Relaxed structures: Imma Zn2SnO4(010) [spinel (110)] on P4/nmm LaCuOSe(100)

2 cells of Zn2SnO4(010) on 3 of LaCuOSe(100), with [001] along [001]; the film is strained by +1.3% and +1.0% in the plane and −0.7% along its normal. The learned potential PET-MAD placed the film on the substrate, for up to three pairs of terminations. DFT then relaxed up to 6 Å on each side of the interface, with the rest of the substrate held and the rest of the film rigid, and the same atoms of each slab alone.

The strained slab of Imma Zn2SnO4(010) [spinel (110)] alone (128 O, 32 Sn and 64 Zn atoms), relaxed in r2SCAN+rVV10:
224
Lattice="0 8.7482 0 -12.1277 0 0 0 0 38.4" pbc="T T F"
O -10.593 0.828 7.594
O -7.624 0.829 7.594
O -4.529 0.828 7.594
O -1.56 0.828 7.594
O -10.655 5.715 7.594
O -7.561 5.715 7.594
O -4.591 5.715 7.594
O -1.497 5.715 7.594
Zn -10.624 7.646 7.853
Zn -7.592 7.646 7.853
Zn -4.56 7.646 7.853
Zn -1.528 7.646 7.853
Zn -6.076 1.823 8.029
Zn -0.013 1.823 8.029
Zn -9.108 4.72 8.028
Zn -3.044 4.72 8.028
Sn -9.108 1.125 8.94
Sn -3.045 1.125 8.94
Sn -6.076 5.418 8.939
Sn -0.012 5.418 8.939
O -9.108 3.161 9.127
O -3.044 3.161 9.127
O -6.077 3.383 9.127
O -0.013 3.383 9.127
O -6.076 7.492 9.132
O -0.012 7.492 9.132
O -9.108 7.8 9.132
O -3.044 7.8 9.132
O -10.517 1.149 10.58
O -7.699 1.149 10.58
O -4.453 1.149 10.58
O -1.636 1.149 10.58
Zn -10.624 3.272 10.636
Zn -7.592 3.272 10.636
Zn -4.56 3.272 10.636
Zn -1.529 3.272 10.636
O -10.732 5.396 10.58
O -7.485 5.396 10.58
O -4.668 5.396 10.58
O -1.421 5.396 10.58
Zn -9.108 6.616 10.694
Zn -3.044 6.616 10.694
Zn -6.076 8.676 10.694
Zn -0.013 8.676 10.694
O -9.108 3.137 12.043
O -3.045 3.137 12.043
O -6.076 3.407 12.043
O -0.012 3.407 12.043
Sn -9.108 1.088 12.119
Sn -3.045 1.087 12.119
Sn -6.076 5.457 12.119
Sn -0.012 5.457 12.119
O -6.076 7.5 12.261
O -0.012 7.5 12.261
O -9.108 7.792 12.261
O -3.044 7.792 12.261
O -10.523 1.08 13.678
O -7.694 1.082 13.678
O -4.459 1.08 13.678
O -1.63 1.082 13.678
Zn -6.076 2.312 13.678
Zn -0.012 2.312 13.678
Zn -9.108 4.233 13.678
Zn -3.044 4.233 13.678
O -10.726 5.463 13.678
O -7.49 5.464 13.678
O -4.662 5.463 13.678
O -1.426 5.464 13.678
Zn -10.624 7.646 13.679
Zn -7.591 7.646 13.677
Zn -4.56 7.646 13.679
Zn -1.528 7.646 13.677
O -6.076 7.507 15.121
O -0.012 7.507 15.121
O -9.108 7.784 15.12
O -3.044 7.784 15.12
Sn -9.108 1.085 15.226
Sn -3.044 1.085 15.226
Sn -6.076 5.459 15.226
Sn -0.013 5.459 15.226
O -9.108 3.133 15.332
O -3.044 3.133 15.332
O -6.076 3.41 15.333
O -0.012 3.41 15.333
O -10.522 1.09 16.775
O -7.694 1.089 16.774
O -4.458 1.09 16.775
O -1.63 1.089 16.774
Zn -10.623 3.272 16.774
Zn -7.592 3.271 16.775
Zn -4.559 3.272 16.774
Zn -1.528 3.271 16.775
O -10.726 5.456 16.774
O -7.491 5.454 16.775
O -4.662 5.456 16.774
O -1.427 5.454 16.775
Zn -9.108 6.686 16.775
Zn -3.044 6.686 16.775
Zn -6.076 8.607 16.775
Zn -0.012 8.607 16.775
O -9.108 3.133 18.217
O -3.044 3.133 18.217
O -6.076 3.41 18.217
O -0.012 3.41 18.217
Sn -9.108 1.085 18.323
Sn -3.045 1.085 18.323
Sn -6.076 5.459 18.323
Sn -0.012 5.459 18.323
O -6.076 7.507 18.428
O -0.012 7.507 18.428
O -9.108 7.784 18.429
O -3.044 7.784 18.429
O -10.523 1.08 19.872
O -7.694 1.082 19.871
O -4.459 1.08 19.872
O -1.63 1.082 19.871
Zn -6.076 2.312 19.871
Zn -0.012 2.312 19.871
Zn -9.108 4.233 19.871
Zn -3.044 4.233 19.871
O -10.726 5.463 19.871
O -7.49 5.464 19.871
O -4.662 5.463 19.871
O -1.426 5.464 19.871
Zn -10.624 7.646 19.872
Zn -7.591 7.646 19.87
Zn -4.56 7.646 19.872
Zn -1.528 7.646 19.87
O -6.076 7.507 21.314
O -0.012 7.507 21.314
O -9.108 7.784 21.313
O -3.044 7.784 21.313
Sn -9.108 1.085 21.42
Sn -3.044 1.085 21.42
Sn -6.076 5.459 21.419
Sn -0.013 5.459 21.419
O -9.108 3.133 21.525
O -3.044 3.133 21.525
O -6.076 3.41 21.526
O -0.012 3.41 21.526
O -10.522 1.09 22.968
O -7.694 1.089 22.968
O -4.458 1.09 22.968
O -1.63 1.089 22.968
Zn -10.623 3.272 22.967
Zn -7.592 3.271 22.968
Zn -4.559 3.272 22.967
Zn -1.528 3.271 22.968
O -10.726 5.456 22.967
O -7.491 5.454 22.968
O -4.662 5.456 22.967
O -1.427 5.454 22.968
Zn -9.108 6.686 22.968
Zn -3.044 6.686 22.968
Zn -6.076 8.607 22.968
Zn -0.012 8.607 22.968
O -9.108 3.133 24.411
O -3.044 3.133 24.411
O -6.076 3.41 24.41
O -0.012 3.41 24.41
Sn -9.108 1.085 24.516
Sn -3.045 1.085 24.516
Sn -6.076 5.459 24.516
Sn -0.012 5.459 24.516
O -6.076 7.507 24.622
O -0.012 7.507 24.622
O -9.108 7.784 24.622
O -3.044 7.784 24.622
O -10.525 1.108 26.053
O -7.69 1.11 26.052
O -4.462 1.108 26.053
O -1.626 1.11 26.052
Zn -6.075 2.34 26.092
Zn -0.011 2.34 26.092
Zn -9.107 4.202 26.092
Zn -3.044 4.202 26.092
O -10.722 5.434 26.052
O -7.493 5.435 26.053
O -4.658 5.434 26.052
O -1.429 5.435 26.053
Zn -10.621 7.644 26.063
Zn -7.589 7.647 26.061
Zn -4.557 7.644 26.063
Zn -1.526 7.647 26.061
O -6.076 7.452 27.466
O -0.012 7.452 27.466
O -9.107 7.838 27.468
O -3.043 7.838 27.468
Sn -9.107 1.15 27.581
Sn -3.043 1.15 27.581
Sn -6.075 5.393 27.581
Sn -0.012 5.393 27.581
O -9.108 3.176 27.805
O -3.044 3.176 27.805
O -6.077 3.367 27.805
O -0.013 3.367 27.805
O -10.563 1.055 29.11
O -7.651 1.056 29.109
O -4.499 1.055 29.11
O -1.587 1.056 29.109
O -10.682 5.487 29.107
O -7.53 5.487 29.11
O -4.619 5.487 29.107
O -1.466 5.487 29.11
Zn -9.106 6.723 29.097
Zn -3.042 6.723 29.097
Zn -6.075 8.567 29.093
Zn -0.011 8.567 29.093
Zn -10.618 3.274 29.34
Zn -7.587 3.269 29.342
Zn -4.554 3.274 29.34
Zn -1.523 3.269 29.342
Sn -9.107 0.815 30.57
Sn -3.043 0.815 30.57
Sn -6.073 5.729 30.569
Sn -0.009 5.729 30.569
O -9.105 2.764 30.709
O -3.041 2.764 30.709
O -6.07 3.778 30.706
O -0.006 3.778 30.706
O -6.071 7.616 30.807
O -0.007 7.616 30.807
O -9.105 7.676 30.812
O -3.041 7.676 30.812
